Relaxed structures from a DFT study of CHNH2 adsorbed on Ru(10-15)

They can include metastable forms and reference structures, such as a clean host or a free molecule. Learned potentials proposed many of the starting structures, and made any amorphous part.

A slab (CH3NRu80), relaxed in rev-vdW-DF2 with the first 40 atoms held:
85
Lattice="12.5651 0 0 -1.1695 10.7792 0 0 0 22.5" pbc="T T F"
Ru 6.883 0.747 6
Ru 6.591 3.442 6
Ru 6.299 6.136 6
Ru 6.006 8.831 6
Ru 0.308 0.034 6.134
Ru 0.016 2.728 6.134
Ru -0.276 5.423 6.134
Ru -0.569 8.118 6.134
Ru 4.544 1.856 6.804
Ru 4.252 4.551 6.804
Ru 3.96 7.246 6.804
Ru 3.667 9.941 6.804
Ru 10.535 1.143 6.937
Ru 10.242 3.838 6.937
Ru 9.95 6.533 6.937
Ru 9.657 9.227 6.937
Ru 2.498 0.271 7.607
Ru 2.205 2.966 7.607
Ru 1.913 5.661 7.607
Ru 1.621 8.355 7.607
Ru 8.196 2.252 7.741
Ru 7.903 4.947 7.741
Ru 7.611 7.642 7.741
Ru 7.318 10.337 7.741
Ru 0.159 1.381 8.411
Ru -0.134 4.075 8.411
Ru -0.426 6.77 8.411
Ru -0.718 9.465 8.411
Ru 6.149 0.667 8.544
Ru 5.857 3.362 8.544
Ru 5.564 6.057 8.544
Ru 5.272 8.752 8.544
Ru 10.385 2.49 9.214
Ru 10.092 5.185 9.214
Ru 9.8 7.88 9.214
Ru 9.508 10.574 9.214
Ru 3.81 1.777 9.348
Ru 3.518 4.471 9.348
Ru 3.225 7.166 9.348
Ru 2.933 9.861 9.348
Ru 8.348 0.907 10.01
Ru 8.054 3.601 10.011
Ru 7.768 6.297 10.016
Ru 7.47 8.995 10.007
Ru 1.766 0.192 10.112
Ru 1.472 2.883 10.107
Ru 1.182 5.584 10.113
Ru 0.886 8.277 10.11
Ru 6 2.02 10.792
Ru 5.695 4.715 10.815
Ru 5.418 7.406 10.793
Ru 5.127 10.096 10.791
Ru 11.965 1.299 10.936
Ru 11.677 3.992 10.931
Ru 11.382 6.688 10.934
Ru 11.091 9.386 10.935
Ru 3.618 3.122 11.634
Ru 3.348 5.818 11.618
Ru 3.92 0.428 11.65
Ru 9.635 2.406 11.738
Ru 9.328 5.102 11.744
Ru 9.039 7.805 11.747
Ru 3.043 8.506 11.65
Ru 8.752 10.495 11.741
Ru 1.577 1.533 12.323
Ru 1.279 4.226 12.313
Ru 0.994 6.921 12.322
Ru 0.695 9.623 12.325
Ru 7.543 0.827 12.468
Ru 7.249 3.517 12.473
Ru 7.011 6.221 12.457
Ru 6.673 8.895 12.478
Ru 11.89 2.659 13.08
Ru 11.597 5.345 13.08
Ru 11.302 8.042 13.079
Ru 11.014 10.739 13.082
Ru 5.319 1.936 13.22
Ru 4.439 10.028 13.227
Ru 5.069 4.601 13.311
Ru 4.713 7.434 13.293
H 2.835 5.312 14.681
C 4.808 6.051 14.778
N 3.78 5.109 15.026
H 5.556 6.119 15.58
H 3.801 4.565 15.891

A slab (CH3NRu80), relaxed in rev-vdW-DF2 with the first 40 atoms held:
85
Lattice="12.5651 0 0 -1.1695 10.7792 0 0 0 22.5" pbc="T T F"
Ru 6.883 0.747 6
Ru 6.591 3.442 6
Ru 6.299 6.136 6
Ru 6.006 8.831 6
Ru 0.308 0.034 6.134
Ru 0.016 2.728 6.134
Ru -0.276 5.423 6.134
Ru -0.569 8.118 6.134
Ru 4.544 1.856 6.804
Ru 4.252 4.551 6.804
Ru 3.96 7.246 6.804
Ru 3.667 9.941 6.804
Ru 10.535 1.143 6.937
Ru 10.242 3.838 6.937
Ru 9.95 6.533 6.937
Ru 9.657 9.227 6.937
Ru 2.498 0.271 7.607
Ru 2.205 2.966 7.607
Ru 1.913 5.661 7.607
Ru 1.621 8.355 7.607
Ru 8.196 2.252 7.741
Ru 7.903 4.947 7.741
Ru 7.611 7.642 7.741
Ru 7.318 10.337 7.741
Ru 0.159 1.381 8.411
Ru -0.134 4.075 8.411
Ru -0.426 6.77 8.411
Ru -0.718 9.465 8.411
Ru 6.149 0.667 8.544
Ru 5.857 3.362 8.544
Ru 5.564 6.057 8.544
Ru 5.272 8.752 8.544
Ru 10.385 2.49 9.214
Ru 10.092 5.185 9.214
Ru 9.8 7.88 9.214
Ru 9.508 10.574 9.214
Ru 3.81 1.777 9.348
Ru 3.518 4.471 9.348
Ru 3.225 7.166 9.348
Ru 2.933 9.861 9.348
Ru 8.346 0.909 10.007
Ru 8.059 3.601 10.012
Ru 7.76 6.291 10.006
Ru 7.473 8.99 10.008
Ru 1.764 0.195 10.113
Ru 1.475 2.888 10.115
Ru 1.183 5.585 10.114
Ru 0.888 8.277 10.12
Ru 6.004 2.017 10.794
Ru 5.711 4.713 10.796
Ru 5.418 7.405 10.795
Ru 5.123 10.098 10.795
Ru 11.971 1.3 10.946
Ru 11.673 3.99 10.942
Ru 11.382 6.68 10.916
Ru 11.099 9.383 10.945
Ru 3.927 0.427 11.649
Ru 3.633 3.123 11.644
Ru 3.343 5.818 11.644
Ru 3.046 8.512 11.648
Ru 9.633 2.401 11.745
Ru 9.342 5.113 11.742
Ru 9.046 7.789 11.72
Ru 8.743 10.492 11.721
Ru 1.609 1.568 12.318
Ru 1.284 4.232 12.323
Ru 0.975 6.927 12.336
Ru 0.728 9.618 12.313
Ru 7.552 0.819 12.469
Ru 7.255 3.515 12.472
Ru 6.966 6.211 12.471
Ru 6.67 8.906 12.47
Ru 11.906 2.667 13.085
Ru 11.591 5.345 13.087
Ru 11.32 8.084 13.126
Ru 5.322 1.942 13.231
Ru 5.03 4.635 13.231
Ru 4.737 7.331 13.229
Ru 4.447 10.027 13.231
Ru 10.986 10.746 13.15
C 10.585 9.243 14.619
H 9.573 9.154 15.037
N 11.364 10.247 15.248
H -0.205 10.073 15.382
H 12.112 0.025 15.996

A slab (CH3NRu80), relaxed in rev-vdW-DF2 with the first 40 atoms held:
85
Lattice="12.5651 0 0 -1.1695 10.7792 0 0 0 22.5" pbc="T T F"
Ru 6.883 0.747 6
Ru 6.591 3.442 6
Ru 6.299 6.136 6
Ru 6.006 8.831 6
Ru 0.308 0.034 6.134
Ru 0.016 2.728 6.134
Ru -0.276 5.423 6.134
Ru -0.569 8.118 6.134
Ru 4.544 1.856 6.804
Ru 4.252 4.551 6.804
Ru 3.96 7.246 6.804
Ru 3.667 9.941 6.804
Ru 10.535 1.143 6.937
Ru 10.242 3.838 6.937
Ru 9.95 6.533 6.937
Ru 9.657 9.227 6.937
Ru 2.498 0.271 7.607
Ru 2.205 2.966 7.607
Ru 1.913 5.661 7.607
Ru 1.621 8.355 7.607
Ru 8.196 2.252 7.741
Ru 7.903 4.947 7.741
Ru 7.611 7.642 7.741
Ru 7.318 10.337 7.741
Ru 0.159 1.381 8.411
Ru -0.134 4.075 8.411
Ru -0.426 6.77 8.411
Ru -0.718 9.465 8.411
Ru 6.149 0.667 8.544
Ru 5.857 3.362 8.544
Ru 5.564 6.057 8.544
Ru 5.272 8.752 8.544
Ru 10.385 2.49 9.214
Ru 10.092 5.185 9.214
Ru 9.8 7.88 9.214
Ru 9.508 10.574 9.214
Ru 3.81 1.777 9.348
Ru 3.518 4.471 9.348
Ru 3.225 7.166 9.348
Ru 2.933 9.861 9.348
Ru 8.341 0.906 10.011
Ru 8.054 3.601 10.007
Ru 7.764 6.293 10.009
Ru 7.472 8.988 10.012
Ru 1.763 0.191 10.111
Ru 1.472 2.886 10.11
Ru 1.184 5.58 10.111
Ru 0.888 8.273 10.112
Ru 5.994 2.014 10.794
Ru 5.714 4.703 10.793
Ru 5.415 7.408 10.791
Ru 5.123 10.092 10.812
Ru 11.967 1.3 10.932
Ru 11.678 3.995 10.933
Ru 11.383 6.688 10.933
Ru 11.095 9.381 10.933
Ru 3.917 0.435 11.608
Ru 3.63 3.114 11.647
Ru 3.043 8.511 11.648
Ru 9.622 2.407 11.745
Ru 9.338 5.101 11.74
Ru 3.344 5.824 11.657
Ru 9.042 7.797 11.746
Ru 8.74 10.498 11.745
Ru 1.574 1.532 12.318
Ru 1.285 4.231 12.324
Ru 0.993 6.923 12.326
Ru 0.702 9.62 12.319
Ru 7.584 0.824 12.454
Ru 7.257 3.5 12.481
Ru 6.968 6.21 12.467
Ru 6.711 8.886 12.468
Ru 11.885 2.653 13.077
Ru 11.598 5.348 13.078
Ru 11.303 8.043 13.078
Ru 11.005 10.737 13.077
Ru 5.035 4.63 13.229
Ru 4.747 7.321 13.226
Ru 5.301 2.034 13.298
Ru 4.397 9.96 13.291
C 5.067 0.61 14.714
H 4.079 0.505 15.184
N 4.907 10.598 15.322
H 7.025 0.192 15.373
H 4.658 10.008 16.119

A slab (CH3NRu80), relaxed in rev-vdW-DF2 with the first 40 atoms held:
85
Lattice="12.5651 0 0 -1.1695 10.7792 0 0 0 22.5" pbc="T T F"
Ru 6.883 0.747 6
Ru 6.591 3.442 6
Ru 6.299 6.136 6
Ru 6.006 8.831 6
Ru 0.308 0.034 6.134
Ru 0.016 2.728 6.134
Ru -0.276 5.423 6.134
Ru -0.569 8.118 6.134
Ru 4.544 1.856 6.804
Ru 4.252 4.551 6.804
Ru 3.96 7.246 6.804
Ru 3.667 9.941 6.804
Ru 10.535 1.143 6.937
Ru 10.242 3.838 6.937
Ru 9.95 6.533 6.937
Ru 9.657 9.227 6.937
Ru 2.498 0.271 7.607
Ru 2.205 2.966 7.607
Ru 1.913 5.661 7.607
Ru 1.621 8.355 7.607
Ru 8.196 2.252 7.741
Ru 7.903 4.947 7.741
Ru 7.611 7.642 7.741
Ru 7.318 10.337 7.741
Ru 0.159 1.381 8.411
Ru -0.134 4.075 8.411
Ru -0.426 6.77 8.411
Ru -0.718 9.465 8.411
Ru 6.149 0.667 8.544
Ru 5.857 3.362 8.544
Ru 5.564 6.057 8.544
Ru 5.272 8.752 8.544
Ru 10.385 2.49 9.214
Ru 10.092 5.185 9.214
Ru 9.8 7.88 9.214
Ru 9.508 10.574 9.214
Ru 3.81 1.777 9.348
Ru 3.518 4.471 9.348
Ru 3.225 7.166 9.348
Ru 2.933 9.861 9.348
Ru 8.345 0.909 10.01
Ru 8.055 3.601 10.009
Ru 7.762 6.295 10.007
Ru 7.473 8.986 10.011
Ru 1.765 0.196 10.114
Ru 1.474 2.884 10.122
Ru 1.183 5.585 10.117
Ru 0.889 8.273 10.118
Ru 6.003 2.017 10.794
Ru 5.71 4.712 10.797
Ru 5.421 7.405 10.796
Ru 5.124 10.099 10.796
Ru 11.974 1.297 10.932
Ru 11.672 3.993 10.933
Ru 11.38 6.674 10.911
Ru 11.099 9.39 10.954
Ru 3.929 0.428 11.649
Ru 3.627 3.123 11.646
Ru 3.342 5.817 11.646
Ru 3.051 8.508 11.644
Ru 9.628 2.409 11.737
Ru 9.34 5.111 11.738
Ru 9.059 7.796 11.73
Ru 8.744 10.499 11.717
Ru 1.581 1.536 12.331
Ru 1.275 4.23 12.325
Ru 0.973 6.938 12.331
Ru 0.743 9.616 12.312
Ru 7.551 0.82 12.472
Ru 7.256 3.514 12.472
Ru 6.967 6.211 12.472
Ru 6.674 8.909 12.475
Ru 11.88 2.66 13.08
Ru 11.579 5.351 13.085
Ru 11.342 8.079 13.145
Ru 5.32 1.944 13.23
Ru 5.027 4.635 13.23
Ru 4.741 7.33 13.229
Ru 4.448 10.026 13.23
Ru 10.993 10.739 13.167
H 9.117 9.699 14.704
C 11.192 9.311 14.754
N 10.029 10.081 14.983
H -0.61 9.437 15.532
H 9.984 10.699 15.798

A slab (CH3NRu80), relaxed in rev-vdW-DF2 with the first 40 atoms held:
85
Lattice="12.5651 0 0 -1.1695 10.7792 0 0 0 22.5" pbc="T T F"
Ru 6.883 0.747 6
Ru 6.591 3.442 6
Ru 6.299 6.136 6
Ru 6.006 8.831 6
Ru 0.308 0.034 6.134
Ru 0.016 2.728 6.134
Ru -0.276 5.423 6.134
Ru -0.569 8.118 6.134
Ru 4.544 1.856 6.804
Ru 4.252 4.551 6.804
Ru 3.96 7.246 6.804
Ru 3.667 9.941 6.804
Ru 10.535 1.143 6.937
Ru 10.242 3.838 6.937
Ru 9.95 6.533 6.937
Ru 9.657 9.227 6.937
Ru 2.498 0.271 7.607
Ru 2.205 2.966 7.607
Ru 1.913 5.661 7.607
Ru 1.621 8.355 7.607
Ru 8.196 2.252 7.741
Ru 7.903 4.947 7.741
Ru 7.611 7.642 7.741
Ru 7.318 10.337 7.741
Ru 0.159 1.381 8.411
Ru -0.134 4.075 8.411
Ru -0.426 6.77 8.411
Ru -0.718 9.465 8.411
Ru 6.149 0.667 8.544
Ru 5.857 3.362 8.544
Ru 5.564 6.057 8.544
Ru 5.272 8.752 8.544
Ru 10.385 2.49 9.214
Ru 10.092 5.185 9.214
Ru 9.8 7.88 9.214
Ru 9.508 10.574 9.214
Ru 3.81 1.777 9.348
Ru 3.518 4.471 9.348
Ru 3.225 7.166 9.348
Ru 2.933 9.861 9.348
Ru 8.352 0.906 10.016
Ru 8.054 3.601 10.01
Ru 7.764 6.295 10.011
Ru 7.471 8.986 10.008
Ru 1.767 0.189 10.113
Ru 1.47 2.888 10.107
Ru 1.182 5.58 10.112
Ru 0.887 8.274 10.109
Ru 5.989 2.007 10.816
Ru 5.709 4.705 10.792
Ru 5.418 7.409 10.791
Ru 5.125 10.099 10.793
Ru 11.963 1.298 10.932
Ru 11.675 3.997 10.934
Ru 11.38 6.687 10.937
Ru 11.095 9.381 10.933
Ru 3.933 0.426 11.618
Ru 3.619 3.116 11.633
Ru 9.621 2.409 11.742
Ru 9.341 5.106 11.739
Ru 3.336 5.812 11.65
Ru 9.046 7.796 11.742
Ru 3.043 8.513 11.65
Ru 8.746 10.485 11.747
Ru 1.565 1.534 12.313
Ru 1.282 4.229 12.324
Ru 0.99 6.917 12.325
Ru 0.707 9.621 12.322
Ru 7.596 0.817 12.458
Ru 7.251 3.512 12.473
Ru 6.96 6.201 12.468
Ru 6.671 8.915 12.479
Ru 11.887 2.65 13.078
Ru 11.599 5.35 13.082
Ru 11.306 8.047 13.08
Ru 11.01 10.737 13.079
Ru 5.025 4.639 13.22
Ru 4.733 7.326 13.226
Ru 5.351 1.985 13.312
Ru 4.445 9.92 13.293
H 3.317 0.803 14.668
C 5.403 0.512 14.776
N 4.193 1.208 15.019
H 6.144 0.603 15.582
H 4.088 1.743 15.883
